Relaxed structures: β-In0.25Ga1.75O3/β-In0.5Ga1.5O3 on β-In0.25Ga1.75O3(−201)

Each layer is strained to the substrate's lattice, and an alloy is one ordered cell. In a superlattice, the layers' middles were held while the interfaces relaxed.

A superlattice of the two layers (Ga39In9O72), relaxed in r2SCAN:
120
Lattice="14.9957 0 0 0 3.086 0 5.8592 0 28.738" pbc="T T T"
O 13.353 0 0.968
O 11.034 1.543 1.023
O 3.184 0 1.059
O 5.767 1.543 1.169
O 8.271 0 1.317
O 0.801 1.543 1.272
Ga 14.971 0 1.832
Ga 7.427 1.543 1.859
Ga 3.413 0 2.913
Ga 11.159 1.543 2.873
O 10.282 0 3.378
O 2.584 1.543 3.495
O 5.062 0 3.743
O 15.137 0 3.699
O 7.48 1.543 3.698
O 12.767 1.543 3.726
In 8.611 0 4.722
Ga 13.423 0 4.731
Ga 1.113 1.543 4.731
Ga 5.724 1.543 4.742
O 14.385 1.543 5.729
O 1.766 0 5.761
O 6.689 0 5.791
O 9.362 1.543 5.899
O 11.925 0 5.991
O 4.264 1.543 5.996
Ga 11.058 1.543 6.528
Ga 3.43 0 6.561
Ga 14.617 1.543 7.581
Ga 6.89 0 7.651
O 13.777 0 8.138
O 6.059 1.543 8.221
O 3.619 0 8.428
O 10.989 1.543 8.389
O 16.234 1.543 8.446
O 8.538 0 8.477
Ga 16.892 0 9.446
In 12.096 0 9.468
Ga 4.603 1.543 9.478
Ga 9.213 1.543 9.452
O 5.258 0 10.501
O 10.176 0 10.532
O 2.874 1.543 10.469
O 12.856 1.543 10.639
O 15.41 0 10.73
O 7.746 1.543 10.736
Ga 6.922 0 11.322
Ga 14.549 1.543 11.286
Ga 3.09 1.543 12.326
Ga 10.38 0 12.405
O 17.249 0 12.888
O 9.542 1.543 12.961
O 14.487 1.543 13.147
O 7.092 0 13.192
O 12.031 0 13.238
O 4.699 1.543 13.203
Ga 5.357 0 14.201
In 15.587 0 14.228
Ga 8.092 1.543 14.241
Ga 12.707 1.543 14.222
O 8.767 0 15.235
O 6.327 1.543 15.217
O 13.673 0 15.295
O 16.322 1.543 15.425
O 3.877 0 15.512
O 11.247 1.543 15.493
Ga 10.427 0 16.079
Ga 18.011 1.543 16.086
Ga 6.468 1.543 17.067
Ga 13.909 0 17.161
O 5.667 0 17.691
O 13.097 1.543 17.735
O 8.132 1.543 17.792
O 10.71 0 17.94
O 17.944 1.543 17.953
O 15.527 0 18.058
In 8.807 0 19.019
Ga 11.67 1.543 19.014
In 4.018 0 19.051
Ga 16.167 1.543 19.052
O 12.299 0 20.031
O 17.118 0 20.142
O 9.914 1.543 20.089
O 4.687 1.543 20.279
O 14.729 1.543 20.344
O 7.18 0 20.418
Ga 13.919 0 20.929
Ga 6.342 1.543 20.997
Ga 9.962 1.543 21.935
Ga 17.382 0 22.003
O 9.125 0 22.513
O 16.571 1.543 22.587
O 11.618 1.543 22.652
O 14.183 0 22.789
O 6.39 1.543 22.843
O 19.002 0 22.901
Ga 15.133 1.543 23.849
In 7.485 0 23.883
In 12.287 0 23.881
Ga 19.63 1.543 23.917
O 15.759 0 24.872
O 13.386 1.543 24.929
O 5.586 0 24.979
O 8.139 1.543 25.121
O 18.198 1.543 25.183
O 10.641 0 25.252
Ga 17.38 0 25.749
Ga 9.801 1.543 25.815
Ga 5.85 0 26.827
Ga 13.447 1.543 26.772
O 12.599 0 27.335
O 20.043 1.543 27.422
O 15.104 1.543 27.489
O 17.661 0 27.606
O 7.465 0 27.722
O 9.841 1.543 27.66
In 10.943 0 28.697
In 15.783 0 28.715
Ga 8.092 1.543 28.728
Ga 18.599 1.543 28.666
